Relaxed structures: Pbcn Mo2C(101) on P42/mnm IrO2(100)

2 cells of Mo2C(101) on 6 of IrO2(100), with [010] along [001]; the film is strained by +4.5% and −4.6% in the plane and −0.1% along its normal. The learned potential PET-MAD placed the film on the substrate, for up to three pairs of terminations. DFT then relaxed up to 6 Å on each side of the interface, with the rest of the substrate held and the rest of the film rigid, and the same atoms of each slab alone.

The interface (28 C, 36 Ir, 56 Mo and 72 O atoms), relaxed in r2SCAN+rVV10:
192
Lattice="6.3177 0 0 0 13.4104 0 0 0 38.4" pbc="T T F"
O 3.157 1.662 6.611
O 6.316 1.662 6.611
O 3.157 6.132 6.611
O 6.316 6.132 6.611
O 3.157 10.602 6.611
O 6.316 10.602 6.611
Ir 1.576 2.199 7.613
Ir 4.735 2.199 7.613
Ir 1.576 6.669 7.613
Ir 4.735 6.669 7.613
Ir 1.576 11.139 7.613
Ir 4.735 11.139 7.613
O 3.156 3.123 8.462
O 6.314 3.123 8.462
O 3.156 7.593 8.462
O 6.314 7.593 8.462
O 3.156 12.063 8.462
O 6.314 12.063 8.462
O 1.58 0.891 9.011
O 4.739 0.891 9.011
O 1.58 5.361 9.011
O 4.739 5.361 9.011
O 1.58 9.831 9.011
O 4.739 9.831 9.011
Ir 0 0.009 9.855
Ir 3.159 0.009 9.855
Ir 0 4.479 9.855
Ir 3.159 4.479 9.855
Ir 0 8.95 9.855
Ir 3.159 8.95 9.855
O 1.58 3.613 10.725
O 4.739 3.613 10.725
O 1.58 8.083 10.725
O 4.739 8.083 10.725
O 1.58 12.553 10.725
O 4.739 12.553 10.725
O 0 1.378 11.245
O 3.158 1.378 11.245
O 0 5.848 11.245
O 3.158 5.848 11.245
O 0 10.318 11.245
O 3.158 10.318 11.245
Ir 1.579 2.235 12.112
Ir 4.738 2.235 12.112
Ir 1.579 6.705 12.112
Ir 4.738 6.705 12.112
Ir 1.579 11.175 12.112
Ir 4.738 11.175 12.112
O 0 3.09 12.967
O 3.159 3.09 12.967
O 0 7.56 12.967
O 3.159 7.56 12.967
O 0 12.03 12.967
O 3.159 12.03 12.967
O 1.579 0.855 13.492
O 4.738 0.855 13.492
O 1.579 5.325 13.492
O 4.738 5.325 13.492
O 1.579 9.795 13.492
O 4.738 9.795 13.492
Ir 0.001 0.004 14.342
Ir 3.16 0.003 14.339
Ir 0 8.897 14.347
Ir 3.159 8.897 14.344
Ir 3.158 4.492 14.363
Ir 6.317 4.492 14.36
O 1.583 12.511 15.126
O 4.739 12.511 15.126
O 1.576 3.623 15.169
O 4.741 3.623 15.171
O 1.582 7.981 15.166
O 4.734 7.988 15.166
O 3.159 10.212 15.746
O 6.315 10.22 15.744
O 0.001 1.373 15.761
O 3.163 1.366 15.753
O 3.154 5.806 15.849
O 6.314 5.812 15.838
Ir 1.576 11.13 16.508
Ir 4.741 11.132 16.513
Ir 1.577 2.29 16.573
Ir 4.748 2.292 16.578
Ir 1.565 6.728 16.698
Ir 4.741 6.73 16.685
O 0.003 12.146 17.149
O 3.161 12.126 17.143
O 0.007 3.275 17.347
O 3.155 3.266 17.279
O 3.152 7.65 17.467
O 6.311 7.67 17.451
O 1.563 9.862 18
O 4.737 9.894 18.029
O 1.593 1.021 18.062
O 4.745 1.016 18.083
O 4.752 5.629 18.439
O 1.536 5.632 18.481
Ir 3.17 13.375 18.647
Ir 0.015 13.377 18.707
Ir 3.131 4.387 18.899
Ir 3.149 9.102 18.945
Ir 6.309 9.126 18.996
Ir 6.289 4.437 19.103
O 1.577 12.187 19.099
O 4.769 12.206 19.172
O 4.699 3.253 19.409
O 1.576 3.216 19.473
O 1.574 8.224 19.91
O 4.721 8.248 19.933
Mo 4.825 6.246 20.574
Mo 1.623 6.216 20.677
C 3.259 4.96 20.903
Mo 1.753 12.877 20.878
Mo 4.701 12.855 20.957
Mo 1.643 9.905 21.128
Mo 4.625 9.909 21.195
C 3.134 11.342 21.174
C 4.773 1.364 21.308
Mo 1.672 3.417 21.401
Mo 4.811 3.373 21.37
Mo 0.049 1.225 22.535
Mo 3.076 1.359 22.492
C 4.738 6.734 22.593
Mo 0.098 7.943 22.624
Mo 3.178 8.081 22.587
C 0.004 9.943 22.633
C 0.085 3.257 22.738
C 1.667 6.554 22.758
C 1.616 13.244 22.935
Mo 3.252 5.167 23
Mo 6.273 5.269 23.005
Mo 6.262 11.909 23.003
Mo 3.116 11.818 23.172
Mo 4.867 3.048 24.304
Mo 1.6 3.124 24.299
Mo 1.553 9.844 24.251
Mo 4.868 9.775 24.259
C 3.196 1.744 24.533
C 4.778 11.787 24.523
C 4.769 5.017 24.618
C 3.179 8.448 24.565
Mo 1.589 7.041 24.802
Mo 4.824 7.087 24.819
Mo 1.649 0.324 24.888
Mo 4.818 0.384 24.852
Mo 0.017 4.923 25.999
Mo 3.183 4.979 26.017
Mo 0.017 11.629 25.999
Mo 3.183 11.684 26.017
C 0.036 0.223 26.312
C 1.632 3.578 26.312
C 0.036 6.928 26.312
C 1.632 10.284 26.312
Mo 0.018 2.231 26.616
Mo 3.185 2.18 26.6
Mo 0.018 8.936 26.616
Mo 3.185 8.885 26.6
Mo 4.802 0.037 27.737
Mo 4.802 6.742 27.737
Mo 1.606 0.105 27.766
Mo 1.606 6.81 27.766
C 4.757 2.056 28.021
C 4.757 8.761 28.021
C 3.171 5.429 28.071
C 3.171 12.134 28.071
Mo 1.611 4.035 28.338
Mo 4.779 4.064 28.34
Mo 1.611 10.74 28.338
Mo 4.779 10.769 28.34
Mo 3.234 1.95 29.522
Mo 6.25 1.883 29.541
Mo 6.25 8.588 29.541
Mo 3.234 8.655 29.522
C 1.61 0.571 29.784
C 0.02 3.885 29.824
C 1.61 7.276 29.784
C 0.02 10.591 29.824
Mo 3.139 5.832 30.119
Mo 0.016 5.879 30.064
Mo 3.139 12.537 30.119
Mo 0.016 12.585 30.064
Mo 1.757 3.688 31.03
Mo 1.757 10.393 31.03
Mo 4.632 3.802 31.109
Mo 4.632 10.508 31.109
C 4.791 5.775 31.503
C 4.791 12.48 31.503
Mo 4.862 1.022 31.633
Mo 4.862 7.727 31.633
Mo 1.66 1.124 31.674
Mo 1.66 7.829 31.674
C 3.255 2.39 31.806
C 3.255 9.095 31.806

The strained slab of Pbcn Mo2C(101) alone (28 C and 56 Mo atoms), relaxed in r2SCAN+rVV10:
84
Lattice="6.3177 0 0 0 13.4104 0 0 0 24" pbc="T T F"
C 3.086 4.851 6.413
C 3.086 11.556 6.413
Mo 1.519 6.119 6.632
Mo 1.519 12.824 6.632
Mo 4.647 6.23 6.715
Mo 4.647 12.935 6.715
C 4.601 1.487 6.781
C 4.601 8.193 6.781
Mo 4.47 3.436 7.161
Mo 4.47 10.142 7.161
Mo 1.626 3.549 7.287
Mo 1.625 10.254 7.287
Mo 2.953 1.408 8.192
Mo 6.13 1.369 8.23
Mo 2.953 8.113 8.192
Mo 6.13 8.074 8.23
C 6.163 3.368 8.471
C 1.428 6.67 8.522
C 6.163 10.073 8.471
C 1.428 13.375 8.522
Mo 3.076 5.301 8.737
Mo 6.063 5.37 8.736
Mo 3.076 12.006 8.737
Mo 6.063 12.075 8.737
Mo 1.437 3.239 9.963
Mo 4.619 3.202 9.978
Mo 1.437 9.944 9.963
Mo 4.619 9.907 9.978
C 2.99 1.836 10.23
C 2.99 8.541 10.23
C 4.588 5.212 10.275
C 4.588 11.917 10.275
Mo 1.448 0.425 10.529
Mo 1.448 7.13 10.529
Mo 4.646 0.527 10.551
Mo 4.646 7.232 10.551
Mo 6.159 5.045 11.692
Mo 3.008 5.1 11.709
Mo 3.008 11.806 11.709
Mo 6.159 11.751 11.692
C 6.179 0.345 12.004
C 1.456 3.7 12.004
C 6.179 7.051 12.004
C 1.456 10.405 12.004
Mo 3.01 2.302 12.292
Mo 6.16 2.353 12.309
Mo 3.01 9.007 12.292
Mo 6.16 9.058 12.309
Mo 4.626 0.159 13.43
Mo 4.626 6.864 13.43
Mo 1.43 0.227 13.458
Mo 1.43 6.932 13.458
C 4.582 2.178 13.713
C 4.582 8.883 13.713
C 2.995 5.551 13.763
C 2.995 12.256 13.763
Mo 1.435 4.157 14.03
Mo 4.604 4.186 14.032
Mo 1.435 10.862 14.03
Mo 4.604 10.891 14.032
Mo 6.075 2.005 15.233
Mo 3.058 2.072 15.214
Mo 6.075 8.71 15.233
Mo 3.058 8.777 15.214
C 1.435 0.693 15.477
C 6.163 4.007 15.516
C 1.435 7.398 15.477
C 6.163 10.713 15.516
Mo 2.964 5.954 15.812
Mo 6.158 6.001 15.757
Mo 2.964 12.659 15.812
Mo 6.158 12.707 15.757
Mo 1.581 3.81 16.722
Mo 1.581 10.515 16.722
Mo 4.457 3.924 16.801
Mo 4.457 10.63 16.801
C 4.616 5.897 17.195
C 4.616 12.602 17.195
Mo 4.687 1.144 17.325
Mo 4.687 7.849 17.325
Mo 1.485 1.246 17.366
Mo 1.485 7.951 17.366
C 3.08 2.512 17.499
C 3.08 9.217 17.499

The interface (28 C, 36 Ir, 56 Mo and 72 O atoms), relaxed in r2SCAN+rVV10:
192
Lattice="6.3177 0 0 0 13.4104 0 0 0 40.32" pbc="T T F"
O 3.157 1.662 7.418
O 6.316 1.662 7.418
O 3.157 6.132 7.418
O 6.316 6.132 7.418
O 3.157 10.602 7.418
O 6.316 10.602 7.418
Ir 1.576 2.199 8.421
Ir 4.735 2.199 8.421
Ir 1.576 6.669 8.421
Ir 4.735 6.669 8.421
Ir 1.576 11.139 8.421
Ir 4.735 11.139 8.421
O 3.156 3.123 9.27
O 6.314 3.123 9.27
O 3.156 7.593 9.27
O 6.314 7.593 9.27
O 3.156 12.063 9.27
O 6.314 12.063 9.27
O 1.58 0.891 9.819
O 4.739 0.891 9.819
O 1.58 5.361 9.819
O 4.739 5.361 9.819
O 1.58 9.831 9.819
O 4.739 9.831 9.819
Ir 0 0.009 10.663
Ir 3.159 0.009 10.663
Ir 0 4.479 10.663
Ir 3.159 4.479 10.663
Ir 0 8.95 10.663
Ir 3.159 8.95 10.663
O 1.58 3.613 11.533
O 4.739 3.613 11.533
O 1.58 8.083 11.533
O 4.739 8.083 11.533
O 1.58 12.553 11.533
O 4.739 12.553 11.533
O 0 1.378 12.053
O 3.158 1.378 12.053
O 0 5.848 12.053
O 3.158 5.848 12.053
O 0 10.318 12.053
O 3.158 10.318 12.053
Ir 1.579 2.235 12.92
Ir 4.738 2.235 12.92
Ir 1.579 6.705 12.92
Ir 4.738 6.705 12.92
Ir 1.579 11.175 12.92
Ir 4.738 11.175 12.92
O 0 3.09 13.775
O 3.159 3.09 13.775
O 0 7.56 13.775
O 3.159 7.56 13.775
O 0 12.03 13.775
O 3.159 12.03 13.775
O 1.579 0.855 14.3
O 4.738 0.855 14.3
O 1.579 5.325 14.3
O 4.738 5.325 14.3
O 1.579 9.795 14.3
O 4.738 9.795 14.3
Ir 0.005 8.93 15.149
Ir 3.155 0.025 15.164
Ir 6.312 0.023 15.163
Ir 0 4.439 15.156
Ir 3.161 4.442 15.158
Ir 3.161 8.933 15.152
O 4.741 8.025 15.949
O 1.576 3.571 16.014
O 4.737 3.563 15.995
O 1.587 8.032 15.96
O 1.575 12.56 15.964
O 4.735 12.572 15.98
O 0.023 10.303 16.544
O 3.178 10.311 16.541
O 3.135 1.369 16.619
O 6.284 1.365 16.628
O 0.01 5.752 16.561
O 3.173 5.763 16.565
Ir 1.599 6.658 17.35
Ir 4.741 6.659 17.353
Ir 1.611 11.226 17.363
Ir 4.757 11.213 17.352
Ir 1.547 2.265 17.481
Ir 4.696 2.287 17.483
O 0.011 7.577 18.013
O 3.18 7.659 18.054
O 3.184 12.164 18.121
O 0.005 12.114 18.151
O 3.122 3.216 18.286
O 6.29 3.171 18.354
O 4.851 9.911 18.773
O 1.591 5.462 18.91
O 4.749 5.451 18.905
O 1.686 9.985 18.893
O 1.495 0.954 18.974
O 4.674 1.121 19.15
Ir 0.192 8.92 19.385
Ir 3.295 8.968 19.577
Ir 0.014 4.621 19.813
Ir 3.146 4.649 19.832
Ir 6.225 13.339 19.76
Ir 3.031 13.397 19.788
O 4.796 7.791 20.16
O 1.734 7.862 20.169
O 1.497 12.233 20.424
O 1.621 3.617 20.525
O 4.529 12.282 20.526
O 4.696 3.671 20.636
Mo 5.858 2.118 21.003
Mo 5.413 9.128 21.527
C 6.074 5.653 21.823
Mo 1.352 7.011 21.871
Mo 1.406 0.027 21.992
Mo 4.507 0.289 21.98
Mo 4.335 6.816 21.987
C 1.133 2.038 22.371
Mo 1.22 4.127 22.423
C 1.091 8.924 22.389
Mo 4.235 11.031 22.452
C 5.963 12.271 22.534
Mo 4.471 4.223 22.613
Mo 1.147 10.885 22.786
Mo 2.667 1.962 23.718
Mo 2.725 8.676 23.703
Mo 5.871 2.114 23.783
C 2.791 4.006 23.896
Mo 5.987 8.603 23.915
C 4.327 0.702 24.046
C 4.33 7.262 24.034
C 2.834 10.707 24.011
Mo 5.929 5.842 24.172
Mo 2.617 6.009 24.22
Mo 2.747 12.737 24.401
Mo 5.826 12.642 24.481
Mo 1.298 3.827 25.487
Mo 4.305 3.896 25.498
Mo 1.25 10.523 25.517
Mo 4.347 10.606 25.501
C 5.914 2.541 25.814
C 1.161 5.826 25.767
C 1.181 12.552 25.805
C 5.893 9.181 25.875
Mo 4.349 1.133 26.1
Mo 1.228 1.167 26.073
Mo 4.338 7.747 26.069
Mo 1.252 7.837 26.075
Mo 2.748 5.684 27.242
Mo 2.748 12.389 27.242
Mo 5.914 5.739 27.26
Mo 5.914 12.444 27.26
C 2.767 0.984 27.555
C 4.363 4.338 27.555
C 2.767 7.689 27.555
C 4.363 11.044 27.555
Mo 5.917 2.94 27.842
Mo 5.917 9.646 27.842
Mo 2.749 2.991 27.859
Mo 2.749 9.697 27.859
Mo 1.236 0.794 28.985
Mo 4.341 0.865 28.989
Mo 1.236 7.5 28.985
Mo 4.341 7.57 28.989
C 1.163 2.814 29.287
C 5.905 6.194 29.311
C 1.163 9.519 29.287
C 5.905 12.899 29.311
Mo 1.176 4.823 29.603
Mo 4.329 4.799 29.569
Mo 1.176 11.528 29.603
Mo 4.329 11.504 29.569
Mo 2.704 2.628 30.766
Mo 5.897 2.653 30.781
Mo 2.704 9.333 30.766
Mo 5.897 9.358 30.781
C 4.324 1.327 31.117
C 2.788 4.644 31.056
C 4.324 8.033 31.117
C 2.788 11.349 31.056
Mo 5.807 6.588 31.327
Mo 2.798 6.663 31.268
Mo 5.807 13.293 31.327
Mo 2.798 13.368 31.268
Mo 4.549 4.401 32.249
Mo 4.549 11.106 32.249
Mo 1.126 4.62 32.319
Mo 1.126 11.325 32.319
C 1.225 6.586 32.673
C 1.225 13.292 32.673
Mo 1.192 1.851 32.786
Mo 1.192 8.556 32.786
C 6.007 3.179 32.916
C 6.007 9.884 32.916

The strained slab of Pbcn Mo2C(101) alone (28 C and 56 Mo atoms), relaxed in r2SCAN+rVV10:
84
Lattice="6.3177 0 0 0 13.4104 0 0 0 25.6" pbc="T T F"
Mo 5.56 2.29 6.963
Mo 5.561 8.996 6.962
C 5.841 5.427 7.652
C 5.841 12.132 7.652
Mo 4.414 0.169 7.796
Mo 4.414 6.875 7.796
Mo 1.048 0.105 7.923
C 1.088 2.16 7.864
Mo 1.048 6.81 7.923
C 1.088 8.865 7.864
Mo 0.979 4.122 8.455
Mo 4.441 4.085 8.457
Mo 0.979 10.828 8.455
Mo 4.441 10.79 8.457
Mo 2.571 1.954 9.401
Mo 2.57 8.659 9.402
Mo 5.8 1.981 9.502
Mo 5.8 8.687 9.502
C 2.693 3.972 9.718
C 2.693 10.677 9.718
C 4.201 0.579 9.753
C 4.201 7.284 9.753
Mo 5.826 5.912 10.045
Mo 2.529 5.996 9.978
Mo 5.826 12.618 10.045
Mo 2.529 12.701 9.978
Mo 1.128 3.8 11.206
Mo 4.23 3.847 11.209
Mo 1.128 10.505 11.206
Mo 4.231 10.553 11.209
C 5.795 2.467 11.539
C 1.076 5.816 11.512
C 5.795 9.172 11.539
C 1.076 12.521 11.512
Mo 1.12 1.134 11.796
Mo 4.225 1.064 11.779
Mo 1.121 7.839 11.796
Mo 4.225 7.769 11.779
Mo 2.643 5.654 12.949
Mo 2.643 12.359 12.949
Mo 5.81 5.709 12.967
Mo 5.81 12.414 12.967
C 2.663 0.954 13.262
C 4.258 4.309 13.262
C 2.663 7.659 13.262
C 4.258 11.014 13.262
Mo 5.812 2.91 13.55
Mo 5.812 9.616 13.55
Mo 2.644 2.961 13.566
Mo 2.644 9.666 13.566
Mo 1.132 0.764 14.692
Mo 4.237 0.835 14.697
Mo 1.132 7.47 14.692
Mo 4.237 7.54 14.697
C 1.059 2.784 14.994
C 5.8 6.164 15.019
C 1.059 9.489 14.994
C 5.8 12.869 15.019
Mo 1.071 4.793 15.31
Mo 4.224 4.769 15.276
Mo 1.071 11.498 15.31
Mo 4.224 11.474 15.276
Mo 2.6 2.598 16.474
Mo 5.793 2.623 16.488
Mo 2.6 9.303 16.474
Mo 5.793 9.329 16.488
C 4.219 1.298 16.824
C 2.684 4.614 16.763
C 4.219 8.003 16.824
C 2.684 11.319 16.763
Mo 2.693 6.633 16.975
Mo 5.703 6.558 17.034
Mo 2.693 13.338 16.975
Mo 5.703 13.263 17.034
Mo 4.444 4.371 17.957
Mo 1.021 4.59 18.026
Mo 4.444 11.076 17.957
Mo 1.021 11.295 18.026
C 1.121 6.556 18.38
C 1.121 13.262 18.38
Mo 1.087 1.821 18.494
Mo 1.087 8.526 18.494
C 5.903 3.149 18.623
C 5.903 9.854 18.623

The interface (28 C, 36 Ir, 56 Mo and 72 O atoms), relaxed in r2SCAN+rVV10:
192
Lattice="6.3177 0 0 0 13.4104 0 0 0 40.32" pbc="T T F"
O 3.157 1.662 7.253
O 6.316 1.662 7.253
O 3.157 6.132 7.253
O 6.316 6.132 7.253
O 3.157 10.602 7.253
O 6.316 10.602 7.253
Ir 1.576 2.199 8.255
Ir 4.735 2.199 8.255
Ir 1.576 6.669 8.255
Ir 4.735 6.669 8.255
Ir 1.576 11.139 8.255
Ir 4.735 11.139 8.255
O 3.156 3.123 9.104
O 6.314 3.123 9.104
O 3.156 7.593 9.104
O 6.314 7.593 9.104
O 3.156 12.063 9.104
O 6.314 12.063 9.104
O 1.58 0.891 9.654
O 4.739 0.891 9.654
O 1.58 5.361 9.654
O 4.739 5.361 9.654
O 1.58 9.831 9.654
O 4.739 9.831 9.654
Ir 0 0.009 10.497
Ir 3.159 0.009 10.497
Ir 0 4.479 10.497
Ir 3.159 4.479 10.497
Ir 0 8.95 10.497
Ir 3.159 8.95 10.497
O 1.58 3.613 11.368
O 4.739 3.613 11.368
O 1.58 8.083 11.368
O 4.739 8.083 11.368
O 1.58 12.553 11.368
O 4.739 12.553 11.368
O 0 1.378 11.887
O 3.158 1.378 11.887
O 0 5.848 11.887
O 3.158 5.848 11.887
O 0 10.318 11.887
O 3.158 10.318 11.887
Ir 1.579 2.235 12.754
Ir 4.738 2.235 12.754
Ir 1.579 6.705 12.754
Ir 4.738 6.705 12.754
Ir 1.579 11.175 12.754
Ir 4.738 11.175 12.754
O 0 3.09 13.609
O 3.159 3.09 13.609
O 0 7.56 13.609
O 3.159 7.56 13.609
O 0 12.03 13.609
O 3.159 12.03 13.609
O 1.579 0.855 14.134
O 4.738 0.855 14.134
O 1.579 5.325 14.134
O 4.738 5.325 14.134
O 1.579 9.795 14.134
O 4.738 9.795 14.134
Ir 0 4.455 14.992
Ir 3.153 4.455 14.992
Ir 0.001 8.94 14.975
Ir 3.16 8.941 14.975
Ir 3.16 13.408 15.005
Ir 6.314 13.409 15.003
O 1.581 8.028 15.748
O 1.575 3.559 15.827
O 4.731 3.563 15.807
O 4.738 8.072 15.78
O 1.578 12.516 15.818
O 4.74 12.523 15.825
O 6.302 1.337 16.446
O 3.142 5.819 16.386
O 6.315 5.816 16.387
O 0.008 10.267 16.411
O 3.163 10.27 16.405
O 3.16 1.329 16.457
Ir 4.727 6.728 17.165
Ir 1.569 6.751 17.212
Ir 1.583 11.167 17.236
Ir 4.748 11.163 17.229
Ir 1.566 2.234 17.277
Ir 4.732 2.274 17.276
O 3.159 7.704 17.904
O 6.305 7.7 17.897
O 3.162 12.139 17.946
O 0.034 3.198 18.028
O 3.089 3.194 18.023
O 0.011 12.128 17.966
O 4.702 5.396 18.53
O 4.752 9.835 18.692
O 1.546 0.991 18.821
O 1.589 9.913 18.809
O 1.528 5.708 18.949
O 4.755 1.104 18.957
Ir 3.146 4.678 19.535
Ir 0.018 8.874 19.474
Ir 3.168 8.886 19.489
Ir 3.12 13.371 19.503
Ir 6.235 4.652 19.551
Ir 6.305 13.394 19.612
O 4.671 3.481 19.826
O 4.712 12.26 20.002
O 4.74 7.626 20.129
O 1.578 12.202 20.09
O 1.613 7.948 20.357
O 1.549 4.099 20.724
Mo 4.901 2.006 21.03
Mo 1.421 6.176 21.02
C 3.317 0.942 21.349
Mo 4.799 5.869 21.68
Mo 4.775 8.804 21.662
C 4.829 10.708 21.864
Mo 4.827 12.727 21.903
Mo 1.776 12.867 21.895
C 4.801 3.784 22.065
C 2.852 6.012 22.528
Mo 3.05 10.707 22.946
Mo 3.074 3.996 23.007
Mo 0.157 10.622 23.035
Mo 0.139 3.896 23.076
C 0.133 5.924 23.053
C 1.687 2.518 23.247
C 1.668 9.187 23.229
C 0.132 12.663 23.22
Mo 3.263 1.146 23.455
Mo 3.205 7.814 23.46
Mo 0.057 7.893 23.507
Mo 0.075 1.229 23.556
Mo 4.937 5.723 24.67
Mo 1.644 5.785 24.664
Mo 4.88 12.437 24.745
Mo 1.668 12.513 24.723
C 4.828 1.052 24.964
C 3.251 4.387 24.993
C 4.804 7.737 24.954
C 3.25 11.075 24.951
Mo 1.704 2.968 25.312
Mo 4.891 3.06 25.262
Mo 1.694 9.681 25.305
Mo 4.921 9.758 25.252
Mo 0.063 0.871 26.436
Mo 3.25 0.92 26.434
Mo 0.042 7.567 26.444
Mo 3.228 7.63 26.42
C 0.087 2.885 26.734
C 1.682 6.24 26.734
C 0.087 9.591 26.734
C 1.682 12.945 26.734
Mo 3.236 4.842 27.022
Mo 0.068 4.893 27.039
Mo 3.236 11.547 27.022
Mo 0.068 11.598 27.039
Mo 4.837 2.711 28.153
Mo 1.659 2.764 28.189
Mo 4.837 9.416 28.153
Mo 1.659 9.469 28.189
C 3.224 1.361 28.446
C 3.224 8.066 28.446
C 4.806 4.73 28.458
C 4.806 11.435 28.458
Mo 4.861 0.033 28.779
Mo 1.651 6.697 28.775
Mo 4.861 6.738 28.779
Mo 1.651 13.402 28.775
Mo 3.239 4.62 29.91
Mo 3.239 11.325 29.91
Mo 6.293 4.55 29.966
Mo 6.293 11.255 29.966
C 1.627 3.225 30.208
C 1.627 9.931 30.208
C 0.113 6.57 30.284
C 0.113 13.275 30.284
Mo 3.26 1.847 30.46
Mo 3.26 8.552 30.46
Mo 6.297 1.879 30.58
Mo 6.297 8.585 30.58
Mo 4.73 6.407 31.528
Mo 4.73 13.112 31.528
Mo 1.807 6.448 31.579
Mo 1.807 13.153 31.579
C 4.867 1.656 32.124
Mo 4.82 3.696 32.058
C 4.867 8.361 32.124
Mo 4.82 10.401 32.058
Mo 1.822 3.606 32.164
C 3.236 5.054 32.154
Mo 1.822 10.311 32.164
C 3.236 11.759 32.154
Mo 3.042 1.535 33.002
Mo 3.042 8.24 33.002

The strained slab of Pbcn Mo2C(101) alone (28 C and 56 Mo atoms), relaxed in r2SCAN+rVV10:
84
Lattice="6.3177 0 0 0 13.4104 0 0 0 25.6" pbc="T T F"
C 3.219 0.665 6.909
C 3.219 7.37 6.909
Mo 4.657 2.072 7.178
C 4.741 4.056 7.188
Mo 4.657 8.777 7.178
C 4.742 10.762 7.188
Mo 4.696 6.005 7.543
Mo 4.696 12.71 7.543
Mo 1.782 6.181 7.624
Mo 1.782 12.886 7.625
Mo 3.027 4.03 8.577
Mo 6.297 3.95 8.614
Mo 3.027 10.736 8.577
Mo 6.297 10.655 8.614
C 1.55 2.603 8.803
C 6.311 5.983 8.813
C 1.55 9.308 8.802
C 6.311 12.688 8.813
Mo 3.109 1.242 9.037
Mo 3.109 7.947 9.037
Mo 6.265 1.282 9.095
Mo 6.265 7.988 9.095
Mo 1.508 5.812 10.329
Mo 4.753 5.796 10.308
Mo 1.508 12.517 10.329
Mo 4.753 12.502 10.308
C 4.707 1.108 10.582
C 3.118 4.435 10.586
C 4.707 7.813 10.582
C 3.118 11.14 10.586
Mo 1.572 3.033 10.906
Mo 4.78 3.112 10.885
Mo 1.572 9.739 10.906
Mo 4.78 9.818 10.885
Mo 3.109 0.985 12.042
Mo 3.109 7.69 12.042
Mo 6.244 0.921 12.073
Mo 6.244 7.626 12.073
C 6.287 2.94 12.352
C 1.565 6.295 12.352
C 6.287 9.645 12.352
C 1.565 13 12.352
Mo 3.119 4.896 12.64
Mo 3.119 11.602 12.64
Mo 6.269 4.947 12.657
Mo 6.269 11.652 12.657
Mo 1.542 2.818 13.807
Mo 4.72 2.765 13.771
Mo 1.542 9.524 13.807
Mo 4.72 9.471 13.771
C 3.107 1.415 14.064
C 4.689 4.784 14.076
C 3.107 8.12 14.064
C 4.689 11.489 14.076
Mo 1.534 0.046 14.393
Mo 4.743 0.087 14.397
Mo 1.534 6.751 14.393
Mo 4.743 6.793 14.397
Mo 3.122 4.674 15.528
Mo 3.122 11.38 15.528
Mo 6.175 4.604 15.584
Mo 6.175 11.31 15.584
C 1.51 3.28 15.826
C 1.51 9.985 15.826
C 6.314 6.624 15.902
C 6.314 13.33 15.902
Mo 3.142 1.901 16.078
Mo 3.142 8.606 16.078
Mo 6.18 1.934 16.198
Mo 6.18 8.639 16.198
Mo 4.613 6.461 17.146
Mo 4.613 13.166 17.146
Mo 1.69 6.502 17.197
Mo 1.69 13.207 17.197
C 4.75 1.71 17.742
Mo 4.702 3.75 17.676
C 4.75 8.416 17.742
Mo 4.702 10.455 17.676
Mo 1.704 3.66 17.782
C 3.118 5.108 17.772
Mo 1.704 10.366 17.782
C 3.118 11.813 17.772
Mo 2.925 1.589 18.62
Mo 2.925 8.294 18.62
